Relaxed structures from a DFT study of interstitial N at the metastable form of the coincidence interface of Al3Sc(111) with N-terminated wurtzite AlN(000-1)

They can include metastable forms and reference structures, such as a clean host or a free molecule. Learned potentials proposed many of the starting structures, and made any amorphous part.

A periodic cell (Al133N53Sc27), relaxed in r2SCAN with the first 42 atoms held:
213
Lattice="11.5584 0 0 -5.7792 10.0099 0 0.3894 -1.8111 26.6901" pbc="T T T"
Al 9.42 2.101 21.526
N 1.853 -0.724 21.648
N 4.977 0.054 21.647
N 8.051 0.807 21.589
N -0.331 1.564 21.59
N 5.889 3.166 21.634
N -2.583 3.933 21.593
N 0.543 4.616 21.643
N 3.635 5.432 21.63
N -1.694 6.969 21.648
N 4.478 8.525 21.636
N 2.796 2.352 21.708
N 6.724 6.248 21.71
N 1.389 7.705 21.703
Al 0.049 -0.235 22.244
Al 3.196 0.533 22.243
Al 6.301 1.373 22.24
Al -1.216 5.163 22.246
Al 1.875 5.885 22.248
Al 4.902 6.737 22.244
Al -3.457 7.501 22.243
Al -0.384 8.271 22.239
Al 8.496 -0.977 22.255
Al 0.986 2.839 22.268
Al 4.128 3.683 22.251
Al 7.207 4.435 22.262
Al 2.168 -0.406 24.785
Al 5.074 -0.422 24.788
Al 5.026 4.549 24.825
Al 2.16 4.64 24.823
Al -2.169 7.077 24.792
Al 3.672 7.075 24.819
Al 8.001 -0.41 24.886
Al 10.89 -0.394 24.856
Al 6.504 2.029 24.861
Al 0.692 2.117 24.888
Sc 3.564 2.085 24.885
Al 7.94 4.536 24.891
Al -0.761 4.61 24.861
Sc 6.538 7.043 24.883
Sc 0.753 7.132 24.888
Sc 9.395 2.08 24.975
Al 3.237 2.229 0.535
Al 4.673 4.723 0.519
Al 1.775 4.761 0.539
Al 0.329 7.247 0.519
Al 6.107 7.218 0.535
Al -1.115 9.743 0.532
Al 1.812 9.741 0.533
Al 4.692 9.749 0.514
Al -3.987 9.752 0.532
Sc 6.128 2.202 0.571
Al 9.031 2.226 0.569
Sc 0.368 2.261 0.575
Al 7.547 4.723 0.571
Al -1.108 4.761 0.574
Sc 3.232 7.242 0.575
Sc -2.581 7.251 0.576
Al 0.352 0.585 2.917
Sc 3.233 0.577 2.909
Al 6.126 0.571 2.91
Sc 9.026 0.566 2.903
Al -1.097 3.086 2.932
Al 1.795 3.088 2.917
Al 4.675 3.075 2.916
Al 7.572 3.077 2.927
Al -2.552 5.587 2.938
Sc 0.345 5.593 2.915
Al 3.231 5.584 2.926
Sc 6.112 5.578 2.911
Al -3.995 8.081 2.913
Al -1.108 8.086 2.916
Al 1.792 8.083 2.917
Al 4.682 8.076 2.913
Al 1.785 1.42 5.277
Al 4.683 1.417 5.273
Al 7.579 1.412 5.258
Al 10.457 1.412 5.278
Al 0.351 3.94 5.285
Sc 3.236 3.919 5.296
Al 6.121 3.938 5.279
Sc 9.013 3.929 5.317
Al -1.094 6.428 5.301
Al 1.79 6.426 5.299
Al 4.685 6.419 5.301
Al 7.557 6.426 5.3
Al -2.551 8.909 5.272
Sc 0.344 8.919 5.264
Al 3.246 8.908 5.269
Sc 6.125 8.921 5.264
Al 1.821 -0.199 7.63
Al 4.614 -0.225 7.626
Al 7.617 -0.242 7.566
Al 10.479 -0.227 7.629
Sc 0.331 2.307 7.617
Sc 6.17 2.277 7.584
Al 3.246 2.222 7.703
Al 9.029 2.278 7.667
Al -1.101 4.793 7.693
Al 1.789 4.78 7.671
Al 4.709 4.771 7.655
Al 7.569 4.787 7.704
Sc -2.562 7.253 7.683
Al 0.331 7.294 7.677
Sc 3.252 7.257 7.691
Al 6.139 7.306 7.687
Al 6.13 0.394 9.677
Al 0.466 0.695 9.886
Al 4.739 2.913 9.908
Al 1.884 3.13 9.934
Sc 8.987 0.589 10.014
Al 4.672 8.191 10.027
Al -3.986 8.383 10.038
Al -1.1 3.134 10.061
Al 7.635 3.108 10.076
Al -2.543 5.614 10.131
Sc 0.339 5.62 10.101
Al 3.277 5.567 10.081
Sc 6.152 5.689 10.131
Al 1.725 8.108 10.079
Al -1.227 8.204 10.053
N 4.522 2.035 11.615
Sc 3.224 0.461 11.973
Sc 0.015 -0.519 12.297
Sc 6.364 1.403 12.266
Al 0.709 2.706 12.319
Sc 3.698 3.755 12.281
Al -3.553 7.219 12.332
Al 9.365 2.216 12.428
Al 7.491 4.448 12.425
Al -1.284 4.93 12.421
Al 1.865 6.266 12.419
Al 4.696 6.713 12.428
Al -0.053 8.411 12.399
Al 2.843 8.963 12.461
N 3.183 0.521 14.195
N 0.95 2.85 14.272
N 7.191 4.393 14.346
N -1.238 5.153 14.343
N 1.853 5.951 14.341
N -3.48 7.43 14.258
N -0.361 8.216 14.304
N 8.516 -0.971 14.421
N 0.079 -0.245 14.377
N 6.316 1.346 14.38
N 9.414 2.071 14.378
N 4.046 3.643 14.366
N 4.944 6.694 14.368
Al 1.885 -0.754 14.809
Al 4.958 0.035 14.793
Al 2.738 2.299 14.817
Al 0.538 4.652 14.841
Al 6.723 6.182 14.847
Al -1.689 6.948 14.828
Al 8.079 0.816 14.915
Al -0.372 1.553 14.869
Al 5.83 3.136 14.87
Al -2.583 3.871 14.874
Al 3.616 5.427 14.903
Al 1.407 7.741 14.89
Al 4.509 8.492 14.893
N 1.877 -0.753 16.727
N 4.955 0.029 16.723
N 2.741 2.319 16.726
N -1.705 6.964 16.739
N 8.087 0.817 16.833
N -0.367 1.577 16.797
N 5.849 3.134 16.77
N -2.586 3.88 16.803
N 0.536 4.644 16.75
N 3.621 5.429 16.796
N 6.743 6.205 16.75
N 1.396 7.729 16.779
N 4.518 8.495 16.79
Al 8.516 -1.009 17.302
Al 0.094 -0.246 17.267
Al 3.19 0.537 17.288
Al 6.274 1.327 17.269
Al 9.42 2.093 17.347
Al 0.991 2.857 17.29
Al 4.064 3.621 17.287
Al 7.177 4.418 17.293
Al -1.237 5.179 17.278
Al 1.846 5.939 17.315
Al 4.968 6.704 17.313
Al -3.476 7.471 17.296
Al -0.379 8.254 17.293
N 8.5 -1.021 19.201
N 0.094 -0.248 19.175
N 3.186 0.551 19.198
N 6.266 1.332 19.176
N 1.013 2.858 19.189
N 4.078 3.628 19.196
N 7.175 4.442 19.193
N -1.228 5.195 19.18
N 1.848 5.935 19.212
N 4.966 6.713 19.212
N -3.476 7.477 19.204
N -0.371 8.259 19.202
N 9.421 2.097 19.338
Al 1.865 -0.741 19.746
Al 4.957 0.042 19.745
Al 7.997 0.744 19.679
Al -0.258 1.542 19.685
Al 5.858 3.139 19.738
Al -2.608 4 19.686
Al 3.632 5.425 19.737
Al -1.694 6.98 19.746
Al 4.508 8.505 19.741
Al 2.781 2.347 19.775
Al 0.537 4.643 19.751
Al 6.729 6.228 19.778
Al 1.392 7.711 19.772

A periodic cell (Al133N53Sc27), relaxed in r2SCAN with the first 42 atoms held:
213
Lattice="11.5584 0 0 -5.7792 10.0099 0 0.3894 -1.8111 26.6901" pbc="T T T"
Al 9.42 2.101 21.526
N 1.853 -0.724 21.648
N 4.977 0.054 21.647
N 8.051 0.807 21.589
N -0.331 1.564 21.59
N 5.889 3.166 21.634
N -2.583 3.933 21.593
N 0.543 4.616 21.643
N 3.635 5.432 21.63
N -1.694 6.969 21.648
N 4.478 8.525 21.636
N 2.796 2.352 21.708
N 6.724 6.248 21.71
N 1.389 7.705 21.703
Al 0.049 -0.235 22.244
Al 3.196 0.533 22.243
Al 6.301 1.373 22.24
Al -1.216 5.163 22.246
Al 1.875 5.885 22.248
Al 4.902 6.737 22.244
Al -3.457 7.501 22.243
Al -0.384 8.271 22.239
Al 8.496 -0.977 22.255
Al 0.986 2.839 22.268
Al 4.128 3.683 22.251
Al 7.207 4.435 22.262
Al 2.168 -0.406 24.785
Al 5.074 -0.422 24.788
Al 5.026 4.549 24.825
Al 2.16 4.64 24.823
Al -2.169 7.077 24.792
Al 3.672 7.075 24.819
Al 8.001 -0.41 24.886
Al 10.89 -0.394 24.856
Al 6.504 2.029 24.861
Al 0.692 2.117 24.888
Sc 3.564 2.085 24.885
Al 7.94 4.536 24.891
Al -0.761 4.61 24.861
Sc 6.538 7.043 24.883
Sc 0.753 7.132 24.888
Sc 9.395 2.08 24.975
Al 3.238 2.222 0.536
Al 4.674 4.715 0.522
Al 1.777 4.752 0.543
Al 0.33 7.24 0.521
Al 6.108 7.21 0.539
Al -3.986 9.744 0.531
Al -1.112 9.735 0.533
Al 1.814 9.732 0.535
Al 4.692 9.742 0.516
Sc 6.13 2.195 0.571
Al 9.033 2.219 0.573
Sc 0.369 2.253 0.578
Al 7.548 4.715 0.575
Al -1.107 4.752 0.577
Sc -2.579 7.242 0.577
Sc 3.233 7.233 0.577
Al 0.354 0.568 2.918
Sc 3.233 0.558 2.906
Al 6.128 0.552 2.909
Sc 9.029 0.551 2.908
Al -1.093 3.072 2.941
Al 1.796 3.073 2.924
Al 4.676 3.059 2.918
Al 7.576 3.062 2.931
Al -2.55 5.569 2.944
Sc 0.349 5.578 2.923
Al 3.233 5.567 2.93
Sc 6.113 5.561 2.918
Al -3.994 8.064 2.917
Al -1.105 8.07 2.918
Al 1.795 8.067 2.921
Al 4.681 8.058 2.921
Al 1.791 1.399 5.282
Al 4.686 1.392 5.257
Al 7.583 1.387 5.258
Al 10.471 1.397 5.286
Al 0.356 3.92 5.299
Sc 3.244 3.902 5.308
Al 6.124 3.92 5.288
Sc 9.011 3.909 5.337
Al -1.095 6.403 5.31
Al 1.794 6.404 5.312
Al 4.686 6.399 5.311
Al 7.562 6.404 5.305
Al -2.55 8.889 5.278
Sc 0.349 8.895 5.268
Al 3.246 8.895 5.283
Sc 6.127 8.895 5.266
Sc 6.165 2.227 7.548
Al 4.625 -0.266 7.631
Al 7.567 -0.27 7.614
Al 1.816 -0.234 7.628
Al 10.485 -0.24 7.639
Sc 0.365 2.295 7.645
Al 3.265 2.171 7.656
Al 9.031 2.233 7.66
Al 4.701 4.716 7.724
Al 7.548 4.747 7.742
Al -1.094 4.758 7.715
Al 1.823 4.751 7.709
Sc -2.566 7.215 7.685
Al 0.326 7.255 7.685
Sc 3.245 7.253 7.691
Al 6.134 7.27 7.697
Al 6.021 0.38 9.783
Al 0.497 0.703 9.889
Sc 8.974 0.59 10.017
Al 4.806 2.727 9.964
Al 4.677 8.21 10.023
Al -3.972 8.382 10.044
Al -1.105 3.088 10.058
Al 2.072 3.054 10.07
Al 7.573 3.054 10.061
Sc 0.351 5.54 10.118
Al 3.261 5.623 10.09
Al -1.248 8.139 10.066
Al 1.697 8.097 10.079
Al -2.557 5.585 10.167
Sc 6.135 5.668 10.205
N 6.089 3.531 11.442
Sc 3.239 0.475 11.963
Sc 0.007 -0.465 12.297
Sc 6.399 1.516 12.26
Al 0.719 2.758 12.337
Sc 4.038 3.899 12.264
Al -3.694 7.213 12.34
Al 9.38 2.176 12.441
Al -1.25 4.911 12.416
Al 1.867 6.224 12.432
Al -0.055 8.451 12.385
Al 7.461 4.445 12.466
Al 4.681 6.788 12.459
Al 2.825 8.974 12.459
N 3.185 0.542 14.152
N 0.949 2.867 14.277
N 4.073 3.65 14.339
N -1.254 5.16 14.33
N -3.488 7.438 14.254
N -0.364 8.232 14.286
N 8.51 -0.958 14.419
N 0.072 -0.23 14.383
N 6.323 1.368 14.376
N 9.42 2.079 14.396
N 7.182 4.402 14.36
N 1.84 5.963 14.352
N 4.935 6.717 14.404
Al 1.88 -0.74 14.791
Al 4.962 0.054 14.768
Al 2.743 2.325 14.778
Al 0.528 4.663 14.843
Al -1.697 6.962 14.812
Al 8.081 0.827 14.918
Al -0.367 1.567 14.877
Al 5.841 3.14 14.898
Al -2.586 3.875 14.883
Al 3.609 5.441 14.895
Al 6.715 6.197 14.858
Al 1.402 7.754 14.886
Al 4.504 8.512 14.905
N 1.879 -0.741 16.713
N 4.953 0.04 16.707
N 2.744 2.331 16.703
N 0.528 4.653 16.749
N -1.706 6.973 16.728
N 8.083 0.826 16.836
N -0.365 1.587 16.803
N 5.847 3.142 16.785
N -2.59 3.889 16.808
N 3.616 5.429 16.791
N 6.743 6.214 16.758
N 1.392 7.74 16.777
N 4.513 8.508 16.799
Al 8.512 -1 17.306
Al 0.096 -0.236 17.267
Al 3.19 0.549 17.277
Al 6.271 1.331 17.273
Al 9.42 2.1 17.349
Al 0.994 2.865 17.284
Al 4.059 3.627 17.291
Al 7.176 4.428 17.302
Al -1.241 5.19 17.28
Al 1.842 5.946 17.311
Al 4.963 6.712 17.308
Al -3.475 7.483 17.291
Al -0.383 8.264 17.286
N 8.497 -1.016 19.204
N 0.096 -0.244 19.174
N 3.185 0.557 19.191
N 6.264 1.335 19.178
N 1.015 2.864 19.186
N 4.076 3.632 19.198
N 7.174 4.447 19.199
N -1.23 5.201 19.181
N 1.847 5.94 19.209
N 4.963 6.717 19.21
N -3.476 7.484 19.201
N -0.373 8.265 19.197
N 9.42 2.101 19.339
Al 1.865 -0.735 19.745
Al 4.954 0.046 19.745
Al 7.996 0.748 19.68
Al -0.256 1.547 19.683
Al 5.856 3.143 19.739
Al -2.608 4.004 19.688
Al 0.537 4.647 19.75
Al 3.63 5.429 19.737
Al -1.695 6.985 19.746
Al 4.507 8.509 19.739
Al 2.78 2.351 19.776
Al 6.728 6.234 19.777
Al 1.39 7.716 19.771

A periodic cell (Al133N53Sc27), relaxed in r2SCAN with the first 42 atoms held:
213
Lattice="11.5584 0 0 -5.7792 10.0099 0 0.3894 -1.8111 26.6901" pbc="T T T"
Al 9.42 2.101 21.526
N 1.853 -0.724 21.648
N 4.977 0.054 21.647
N 8.051 0.807 21.589
N -0.331 1.564 21.59
N 5.889 3.166 21.634
N -2.583 3.933 21.593
N 0.543 4.616 21.643
N 3.635 5.432 21.63
N -1.694 6.969 21.648
N 4.478 8.525 21.636
N 2.796 2.352 21.708
N 6.724 6.248 21.71
N 1.389 7.705 21.703
Al 0.049 -0.235 22.244
Al 3.196 0.533 22.243
Al 6.301 1.373 22.24
Al -1.216 5.163 22.246
Al 1.875 5.885 22.248
Al 4.902 6.737 22.244
Al -3.457 7.501 22.243
Al -0.384 8.271 22.239
Al 8.496 -0.977 22.255
Al 0.986 2.839 22.268
Al 4.128 3.683 22.251
Al 7.207 4.435 22.262
Al 2.168 -0.406 24.785
Al 5.074 -0.422 24.788
Al 5.026 4.549 24.825
Al 2.16 4.64 24.823
Al -2.169 7.077 24.792
Al 3.672 7.075 24.819
Al 8.001 -0.41 24.886
Al 10.89 -0.394 24.856
Al 6.504 2.029 24.861
Al 0.692 2.117 24.888
Sc 3.564 2.085 24.885
Al 7.94 4.536 24.891
Al -0.761 4.61 24.861
Sc 6.538 7.043 24.883
Sc 0.753 7.132 24.888
Sc 9.395 2.08 24.975
Al 3.229 2.208 0.538
Al 1.768 4.738 0.544
Al 4.666 4.702 0.525
Al 0.321 7.228 0.52
Al 6.099 7.198 0.54
Al -3.996 9.731 0.538
Al -1.122 9.722 0.537
Al 1.804 9.72 0.537
Al 4.684 9.728 0.518
Sc 0.361 2.238 0.577
Sc 6.12 2.181 0.575
Al 9.024 2.206 0.571
Al -1.116 4.739 0.578
Al 7.538 4.702 0.576
Sc -2.589 7.23 0.577
Sc 3.224 7.22 0.58
Al 0.337 0.541 2.923
Sc 3.22 0.537 2.916
Al 6.11 0.533 2.922
Sc 9.005 0.527 2.911
Al -1.111 3.046 2.935
Al 1.782 3.05 2.922
Al 4.662 3.034 2.928
Al 7.556 3.037 2.935
Al -2.566 5.546 2.94
Al 3.216 5.544 2.935
Sc 6.098 5.538 2.924
Sc 0.332 5.557 2.92
Al -4.012 8.044 2.921
Al -1.124 8.047 2.922
Al 1.777 8.044 2.926
Al 4.665 8.038 2.927
Al 1.774 1.363 5.281
Al 4.665 1.356 5.294
Al 7.55 1.354 5.283
Al 10.437 1.36 5.272
Al 0.334 3.881 5.285
Sc 3.215 3.858 5.312
Al 6.098 3.873 5.3
Sc 8.993 3.872 5.32
Al -1.112 6.366 5.308
Al 1.769 6.365 5.32
Al 4.659 6.362 5.31
Al 7.536 6.367 5.305
Al -2.566 8.851 5.281
Sc 0.321 8.859 5.278
Al 3.216 8.86 5.291
Sc 6.106 8.87 5.287
Al 7.51 -0.321 7.649
Al 10.406 -0.283 7.61
Sc 0.32 2.237 7.597
Sc 6.137 2.187 7.629
Al 1.811 -0.275 7.666
Al 4.599 -0.326 7.663
Al 3.235 2.13 7.717
Al 8.993 2.208 7.664
Al -1.105 4.703 7.703
Al 1.793 4.691 7.698
Al 4.674 4.682 7.681
Al 7.539 4.698 7.707
Sc -2.585 7.161 7.673
Al 0.306 7.19 7.698
Sc 3.217 7.217 7.707
Al 6.105 7.212 7.689
Al 0.361 0.62 9.811
Al 5.92 0.291 9.884
Sc 8.925 0.554 10.027
Al 4.677 2.743 10.023
Al -1.144 3.031 10.003
Al 3.255 5.532 10.032
Al -4.072 8.209 9.956
Al 1.969 2.791 10.105
Al 7.639 3.072 10.068
Sc 0.404 5.395 10.143
Al -2.561 5.516 10.121
Sc 6.083 5.535 10.128
Al -1.275 8.008 10.104
Al 1.661 8.023 10.084
Al 4.66 8.156 10.087
N 1.297 1.239 11.438
Sc 3.256 0.43 11.916
Sc 0.127 -0.349 12.252
Sc 6.405 1.547 12.276
Al 0.645 2.88 12.318
Sc 3.762 3.965 12.288
Al -3.42 7.312 12.325
Al 9.319 2.243 12.427
Al 7.485 4.48 12.434
Al -1.306 4.948 12.437
Al 1.907 6.28 12.424
Al 4.728 6.705 12.426
Al -0.051 8.464 12.395
Al 2.775 9.017 12.448
N 3.208 0.56 14.156
N 0.952 2.868 14.24
N 4.063 3.669 14.338
N -3.456 7.469 14.257
N -0.347 8.258 14.3
N 8.54 -0.944 14.402
N 0.088 -0.203 14.365
N 6.321 1.384 14.369
N 9.419 2.102 14.389
N 7.201 4.436 14.359
N -1.234 5.183 14.357
N 1.854 5.983 14.354
N 4.972 6.753 14.364
Al 1.899 -0.716 14.793
Al 4.967 0.072 14.785
Al 2.747 2.328 14.787
Al 0.544 4.679 14.837
Al 6.745 6.229 14.848
Al -1.672 6.982 14.833
Al 8.089 0.844 14.905
Al -0.37 1.584 14.876
Al 5.844 3.175 14.873
Al -2.579 3.901 14.883
Al 3.631 5.476 14.886
Al 1.421 7.773 14.882
Al 4.533 8.538 14.894
N 1.887 -0.724 16.715
N 4.962 0.055 16.716
N 2.748 2.344 16.705
N 0.545 4.659 16.745
N -1.692 6.989 16.742
N 8.09 0.835 16.827
N -0.359 1.6 16.799
N 5.856 3.158 16.769
N -2.58 3.901 16.811
N 3.635 5.451 16.781
N 6.755 6.234 16.751
N 1.406 7.755 16.774
N 4.527 8.522 16.789
Al 8.524 -0.988 17.303
Al 0.105 -0.223 17.268
Al 3.197 0.563 17.282
Al 6.28 1.349 17.268
Al 9.424 2.112 17.345
Al 1 2.876 17.29
Al 4.07 3.643 17.281
Al 7.184 4.443 17.293
Al -1.228 5.198 17.278
Al 1.856 5.959 17.304
Al 4.978 6.729 17.309
Al -3.464 7.498 17.294
Al -0.368 8.278 17.29
N 8.505 -1.009 19.201
N 0.1 -0.236 19.174
N 3.19 0.565 19.193
N 6.27 1.345 19.175
N 1.019 2.869 19.189
N 4.081 3.64 19.191
N 7.178 4.456 19.194
N -1.223 5.207 19.18
N 1.854 5.947 19.205
N 4.969 6.726 19.209
N -3.47 7.492 19.202
N -0.365 8.273 19.2
N 9.424 2.106 19.337
Al 1.87 -0.729 19.746
Al 4.961 0.054 19.744
Al 7.999 0.754 19.679
Al -0.254 1.553 19.684
Al 5.861 3.151 19.737
Al -2.604 4.009 19.686
Al 0.542 4.654 19.75
Al 3.636 5.436 19.736
Al -1.689 6.991 19.745
Al 4.512 8.516 19.741
Al 2.785 2.359 19.776
Al 6.733 6.241 19.777
Al 1.397 7.721 19.77

A periodic cell (Al133N53Sc27), relaxed in r2SCAN with the first 42 atoms held:
213
Lattice="11.5584 0 0 -5.7792 10.0099 0 0.3894 -1.8111 26.6901" pbc="T T T"
Al 9.42 2.101 21.526
N 1.853 -0.724 21.648
N 4.977 0.054 21.647
N 8.051 0.807 21.589
N -0.331 1.564 21.59
N 5.889 3.166 21.634
N -2.583 3.933 21.593
N 0.543 4.616 21.643
N 3.635 5.432 21.63
N -1.694 6.969 21.648
N 4.478 8.525 21.636
N 2.796 2.352 21.708
N 6.724 6.248 21.71
N 1.389 7.705 21.703
Al 0.049 -0.235 22.244
Al 3.196 0.533 22.243
Al 6.301 1.373 22.24
Al -1.216 5.163 22.246
Al 1.875 5.885 22.248
Al 4.902 6.737 22.244
Al -3.457 7.501 22.243
Al -0.384 8.271 22.239
Al 8.496 -0.977 22.255
Al 0.986 2.839 22.268
Al 4.128 3.683 22.251
Al 7.207 4.435 22.262
Al 2.168 -0.406 24.785
Al 5.074 -0.422 24.788
Al 5.026 4.549 24.825
Al 2.16 4.64 24.823
Al -2.169 7.077 24.792
Al 3.672 7.075 24.819
Al 8.001 -0.41 24.886
Al 10.89 -0.394 24.856
Al 6.504 2.029 24.861
Al 0.692 2.117 24.888
Sc 3.564 2.085 24.885
Al 7.94 4.536 24.891
Al -0.761 4.61 24.861
Sc 6.538 7.043 24.883
Sc 0.753 7.132 24.888
Sc 9.395 2.08 24.975
Al 3.237 2.214 0.533
Al 1.776 4.747 0.539
Al 4.675 4.71 0.519
Al 0.33 7.234 0.516
Al 6.108 7.205 0.534
Al -3.987 9.739 0.531
Al -1.114 9.729 0.53
Al 1.814 9.727 0.53
Al 4.691 9.736 0.513
Sc 0.369 2.246 0.572
Sc 6.13 2.188 0.569
Al 9.032 2.212 0.566
Al -1.106 4.748 0.571
Al 7.547 4.71 0.57
Sc -2.58 7.237 0.573
Sc 3.234 7.227 0.573
Al 6.126 0.546 2.907
Sc 9.024 0.542 2.899
Al 0.354 0.559 2.914
Sc 3.235 0.55 2.904
Al 4.679 3.048 2.913
Al -1.094 3.06 2.926
Al 1.797 3.062 2.912
Al 7.573 3.05 2.923
Al -2.55 5.564 2.933
Sc 0.349 5.569 2.911
Al 3.234 5.558 2.921
Sc 6.114 5.552 2.91
Al -3.993 8.057 2.91
Al -1.108 8.06 2.909
Al 1.795 8.057 2.912
Al 4.681 8.051 2.914
Al 1.793 1.383 5.272
Al 4.689 1.379 5.275
Al 7.579 1.376 5.261
Al 10.466 1.38 5.269
Al 0.36 3.899 5.278
Sc 3.242 3.882 5.288
Al 6.123 3.897 5.283
Sc 9.017 3.899 5.301
Al -1.093 6.388 5.295
Al 1.791 6.388 5.297
Al 4.685 6.383 5.298
Al 7.561 6.391 5.293
Al -2.549 8.869 5.268
Sc 0.341 8.879 5.252
Al 3.241 8.881 5.27
Sc 6.133 8.882 5.268
Al 4.629 -0.295 7.633
Al 7.547 -0.302 7.587
Al 10.483 -0.265 7.609
Sc 6.176 2.221 7.601
Al 9.043 2.245 7.625
Sc 0.366 2.262 7.609
Al 1.829 -0.25 7.652
Al 3.277 2.163 7.686
Al -1.087 4.731 7.689
Al 1.819 4.718 7.681
Al 4.7 4.705 7.679
Al 7.563 4.74 7.687
Sc -2.567 7.195 7.676
Al 0.326 7.233 7.669
Sc 3.242 7.226 7.668
Al 6.132 7.261 7.695
Al 5.96 0.344 9.818
Al 0.475 0.645 9.875
Sc 8.957 0.566 9.952
Al 4.756 2.797 10.018
Al 1.999 2.986 10.045
Al -1.08 3.062 10.035
Al 7.662 3.105 10.035
Al 3.269 5.552 10.035
Al 1.688 8.055 10.026
Al 4.682 8.149 10.03
Al -2.54 5.539 10.088
Sc 0.369 5.512 10.109
Sc 6.129 5.603 10.125
Al -1.282 8.099 10.085
Al -4.03 8.321 10.083
Sc 3.231 0.527 11.9
N 8.902 0.594 12.146
Sc 11.053 -0.099 12.315
Sc 6.757 1.289 12.257
Sc 3.711 3.889 12.29
Al -3.47 7.16 12.318
Al 0.679 2.761 12.368
Al 7.466 4.41 12.429
Al -1.272 5.033 12.441
Al 1.84 6.197 12.448
Al 4.663 6.746 12.425
Al -0.05 8.359 12.387
Al 9.453 2.339 12.542
Al 2.667 8.849 12.576
N 3.186 0.552 14.118
N -3.497 7.463 14.223
N 6.35 1.344 14.344
N 0.96 2.889 14.314
N 4.066 3.647 14.335
N -0.378 8.238 14.3
N 0.037 -0.208 14.365
N 7.199 4.417 14.356
N -1.246 5.189 14.371
N 1.833 5.96 14.379
N 4.947 6.722 14.36
N 9.424 2.145 14.492
N 2.724 9.007 14.518
Al 1.849 -0.719 14.753
Al 4.964 0.058 14.765
Al 2.744 2.324 14.796
Al 5.852 3.133 14.842
Al 6.718 6.206 14.838
Al -1.709 6.986 14.836
Al 8.113 0.824 14.942
Al -0.365 1.602 14.91
Al -2.589 3.92 14.933
Al 0.526 4.672 14.877
Al 3.618 5.446 14.891
Al 1.378 7.739 14.933
Al 4.511 8.497 14.926
N 1.875 -0.731 16.693
N 4.953 0.049 16.704
N 2.749 2.331 16.713
N 6.741 6.223 16.745
N -1.716 6.988 16.744
N -0.356 1.59 16.83
N 5.854 3.142 16.754
N -2.591 3.915 16.849
N 0.528 4.657 16.779
N 3.625 5.436 16.788
N 1.375 7.731 16.814
N 4.527 8.503 16.815
N 8.085 0.83 16.856
Al 8.512 -1.004 17.299
Al 0.101 -0.233 17.277
Al 3.189 0.549 17.276
Al 6.272 1.34 17.272
Al 9.421 2.112 17.348
Al 1 2.869 17.299
Al 4.072 3.627 17.28
Al 7.168 4.435 17.299
Al -1.24 5.206 17.301
Al 1.847 5.944 17.325
Al 4.97 6.712 17.319
Al -3.485 7.495 17.291
Al -0.391 8.274 17.301
N 8.5 -1.016 19.203
N 0.098 -0.243 19.181
N 3.185 0.556 19.191
N 6.262 1.34 19.178
N 1.02 2.866 19.197
N 4.08 3.633 19.191
N 7.167 4.452 19.199
N -1.228 5.211 19.196
N 1.853 5.939 19.22
N 4.965 6.716 19.216
N -3.481 7.489 19.201
N -0.377 8.272 19.208
N 9.421 2.105 19.345
Al 1.865 -0.733 19.749
Al 4.954 0.051 19.747
Al 7.998 0.75 19.674
Al -0.257 1.549 19.682
Al 5.857 3.145 19.74
Al -2.61 4.007 19.683
Al 3.633 5.428 19.739
Al -1.698 6.991 19.749
Al 4.507 8.511 19.738
Al 2.783 2.353 19.775
Al 0.539 4.65 19.753
Al 6.727 6.236 19.78
Al 1.391 7.718 19.769
